Relaxed structures: RuAl(110) on BaO-ended BaZrO3(001) (cubic perovskite structure)

The metal film is strained to fit the substrate, and the learned potential PET-MAD placed it. DFT then relaxed the substrate's upper half and the film's two nearest planes, with the rest of the film rigid.

The substrate's slab alone (10 Ba, 30 O and 10 Zr atoms), relaxed in r2SCAN+rVV10:
50
Lattice="4.1933 0 0 0 20.9664 0 0 0 26.2544" pbc="T T F"
O 2.096 0 5.5
O 0 2.097 5.503
Zr 2.097 2.097 5.516
O 2.096 4.193 5.5
O 0 6.29 5.503
Zr 2.097 6.29 5.516
O 2.096 8.386 5.5
O 0 10.483 5.503
Zr 2.097 10.483 5.516
O 2.096 12.58 5.5
O 0 14.676 5.503
Zr 2.097 14.677 5.516
O 2.096 16.773 5.5
O 0 18.87 5.503
Zr 2.097 18.87 5.516
Ba 0 0 7.491
O 2.097 2.097 7.491
Ba 0 4.193 7.491
O 2.097 6.29 7.491
Ba 0 8.387 7.491
O 2.097 10.483 7.491
Ba 0 12.58 7.491
O 2.097 14.676 7.491
Ba 0 16.773 7.491
O 2.097 18.87 7.491
O 2.097 0 9.643
O 0 2.095 9.644
O 2.097 4.193 9.643
O 0 6.288 9.644
O 2.097 8.386 9.643
O 0 10.482 9.644
O 2.097 12.579 9.643
O 0 14.675 9.644
O 2.097 16.773 9.643
O 0 18.868 9.644
Zr 2.095 2.1 9.67
Zr 2.095 6.294 9.67
Zr 2.095 10.487 9.67
Zr 2.095 14.68 9.67
Zr 2.095 18.873 9.67
Ba 4.186 0.018 11.556
Ba 4.186 4.212 11.556
Ba 4.186 8.405 11.556
Ba 4.186 12.598 11.556
Ba 4.186 16.791 11.556
O 2.103 2.08 11.696
O 2.103 6.274 11.696
O 2.103 10.467 11.696
O 2.103 14.66 11.696
O 2.103 18.854 11.696

The strained film alone (28 Al and 28 Ru atoms), relaxed in r2SCAN+rVV10:
56
Lattice="4.1933 0 0 0 20.9664 0 0 0 26.2544" pbc="T T F"
Ru 3.06 0.688 13.737
Al 0.963 2.186 13.75
Ru 3.06 3.684 13.737
Al 0.963 5.181 13.75
Ru 3.06 6.679 13.737
Al 0.963 8.176 13.75
Ru 3.06 9.674 13.737
Al 0.963 11.172 13.75
Ru 3.06 12.669 13.737
Al 0.963 14.167 13.75
Ru 3.06 15.664 13.737
Al 0.963 17.162 13.75
Ru 3.06 18.66 13.737
Al 0.963 20.157 13.75
Ru 0.963 0.688 15.837
Al 3.06 2.186 15.833
Ru 0.963 3.683 15.837
Al 3.06 5.181 15.833
Ru 0.963 6.678 15.837
Al 3.06 8.176 15.833
Ru 0.963 9.674 15.837
Al 3.06 11.171 15.833
Ru 0.963 12.669 15.837
Al 3.06 14.166 15.833
Ru 0.963 15.664 15.837
Al 3.06 17.162 15.833
Ru 0.963 18.659 15.837
Al 3.06 20.157 15.833
Ru 3.06 0.688 17.918
Al 0.963 2.185 17.918
Ru 3.06 3.683 17.918
Al 0.963 5.181 17.918
Ru 3.06 6.678 17.918
Al 0.963 8.176 17.918
Ru 3.06 9.673 17.918
Al 0.963 11.171 17.918
Ru 3.06 12.668 17.918
Al 0.963 14.166 17.918
Ru 3.06 15.664 17.918
Al 0.963 17.161 17.918
Ru 3.06 18.659 17.918
Al 0.963 20.157 17.918
Ru 0.963 0.688 20.023
Al 3.06 2.185 20.023
Ru 0.963 3.683 20.023
Al 3.06 5.181 20.023
Ru 0.963 6.678 20.023
Al 3.06 8.176 20.023
Ru 0.963 9.673 20.023
Al 3.06 11.171 20.023
Ru 0.963 12.668 20.023
Al 3.06 14.166 20.023
Ru 0.963 15.664 20.023
Al 3.06 17.161 20.023
Ru 0.963 18.659 20.023
Al 3.06 20.157 20.023
